Relaxed crystal structures

KNaLu2O4 (R-3m), relaxed in r2SCAN:
{"group": "R-3m", "cell": {"a": 3.354, "c": 34.982}, "sites": [["K", "3a", 0, 0, 0], ["Na", "3b", 0, 0, 0.5], ["Lu", "6c", 0, 0, 0.2447], ["O", "6c", 0, 0, 0.1216], ["O", "6c", 0, 0, 0.389]]}

K3LuSi2O7 (P63/mmc), relaxed in r2SCAN:
{"group": "P6_3/mmc", "cell": {"a": 5.73, "c": 13.991}, "sites": [["K", "4f", "1/3", "2/3", 0.0891], ["K", "2b", 0, 0, 0.25], ["Lu", "2a", 0, 0, 0], ["Si", "4f", "2/3", "1/3", 0.132], ["O", "12k", 0.3566, 0.1783, 0.0955], ["O", "2d", "2/3", "1/3", 0.25]]}

K2ThO3 (C2/m), relaxed in r2SCAN:
{"group": "C2/m", "cell": {"a": 6.429, "b": 11.089, "c": 6.627, "beta": 109.3}, "sites": [["Th", "4g", 0, 0.1673, 0], ["K", "2b", 0, 0.5, 0], ["K", "2c", 0, 0, 0.5], ["K", "4h", 0, 0.3436, 0.5], ["O", "4i", 0.1855, 0, 0.1975], ["O", "8j", 0.2596, 0.3084, 0.1978]]}

K2NaLu3O6 (C2/m), relaxed in r2SCAN:
{"group": "C2/m", "cell": {"a": 5.838, "b": 10.112, "c": 6.299, "beta": 107.92}, "sites": [["K", "4g", 0, 0.167, 0], ["Na", "2b", 0, 0.5, 0], ["Lu", "2c", 0, 0, 0.5], ["Lu", "4h", 0, 0.3341, 0.5], ["O", "4i", 0.2744, 0, 0.3073], ["O", "8j", 0.2676, 0.3357, 0.3094]]}

K4Na5Lu9O18 (C2/m), relaxed in r2SCAN:
{"group": "C2/m", "cell": {"a": 5.809, "b": 10.062, "c": 17.449, "beta": 89.98}, "sites": [["Na", "2a", 0, 0, 0], ["Na", "4g", 0, 0.3333, 0], ["O", "4i", 0.6665, 0, 0.0896], ["O", "8j", 0.6664, 0.3333, 0.0902], ["Lu", "4i", 0.3336, 0, 0.156], ["Lu", "8j", 0.3327, 0.3337, 0.156], ["O", "4i", 0.9947, 0, 0.2221], ["O", "8j", 0.002, 0.3358, 0.222], ["Na", "4i", 0.6663, 0, 0.3279], ["K", "8j", 0.6663, 0.3332, 0.328], ["O", "4i", 0.3384, 0, 0.4336], ["O", "8j", 0.331, 0.3357, 0.4342], ["Lu", "2c", 0, 0, 0.5], ["Lu", "4h", 0, 0.334, 0.5]]}

K4Na5Lu9O18 (C2/m), relaxed in PBEsol:
{"group": "C2/m", "cell": {"a": 5.773, "b": 9.999, "c": 17.425, "beta": 89.98}, "sites": [["Na", "2a", 0, 0, 0], ["Na", "4g", 0, 0.3333, 0], ["O", "4i", 0.6666, 0, 0.0909], ["O", "8j", 0.6665, 0.3333, 0.0914], ["Lu", "4i", 0.3337, 0, 0.1569], ["Lu", "8j", 0.3328, 0.3336, 0.1569], ["O", "4i", 0.9952, 0, 0.2226], ["O", "8j", 0.0019, 0.3356, 0.2225], ["Na", "4i", 0.6661, 0, 0.3284], ["K", "8j", 0.6663, 0.3332, 0.3285], ["O", "4i", 0.3379, 0, 0.434], ["O", "8j", 0.3312, 0.3355, 0.4345], ["Lu", "2c", 0, 0, 0.5], ["Lu", "4h", 0, 0.334, 0.5]]}

K4Na5Lu9O18 (P-3m1), relaxed in r2SCAN:
{"group": "P-3m1", "cell": {"a": 3.35, "c": 52.109}, "sites": [["Na", "1a", 0, 0, 0], ["O", "2d", "1/3", "2/3", 0.0302], ["Lu", "2d", "2/3", "1/3", 0.0524], ["O", "2c", 0, 0, 0.0746], ["K", "2d", "1/3", "2/3", 0.112], ["O", "2d", "2/3", "1/3", 0.1494], ["Lu", "2c", 0, 0, 0.1716], ["O", "2d", "1/3", "2/3", 0.1938], ["Na", "2d", "2/3", "1/3", 0.224], ["O", "2c", 0, 0, 0.2542], ["Lu", "2d", "1/3", "2/3", 0.2764], ["O", "2d", "2/3", "1/3", 0.2985], ["K", "2c", 0, 0, 0.3359], ["O", "2d", "1/3", "2/3", 0.3733], ["Lu", "2d", "2/3", "1/3", 0.3954], ["O", "2c", 0, 0, 0.4176], ["Na", "2d", "1/3", "2/3", 0.4477], ["O", "2d", "2/3", "1/3", 0.4779], ["Lu", "1b", 0, 0, 0.5]]}

K4Na5Lu9O18 (P31m), relaxed in r2SCAN:
{"group": "P31m", "cell": {"a": 5.808, "c": 17.42}, "sites": [["K", "1a", 0, 0, 0], ["K", "3c", 0.3331, 0, 0.3434], ["Na", "2b", "1/3", "2/3", 0.9999], ["Na", "3c", 0.6666, 0, 0.6782], ["Lu", "1a", 0, 0, 0.5216], ["Lu", "2b", "1/3", "2/3", 0.5216], ["Lu", "3c", 0.3339, 0, 0.8347], ["Lu", "3c", 0.666, 0, 0.1653], ["O", "1a", 0, 0, 0.2311], ["O", "1a", 0, 0, 0.769], ["O", "2b", "1/3", "2/3", 0.2317], ["O", "2b", "1/3", "2/3", 0.7683], ["O", "3c", 0.3333, 0, 0.5878], ["O", "3c", 0.3396, 0, 0.0991], ["O", "3c", 0.6604, 0, 0.9009], ["O", "3c", 0.6666, 0, 0.4554]]}
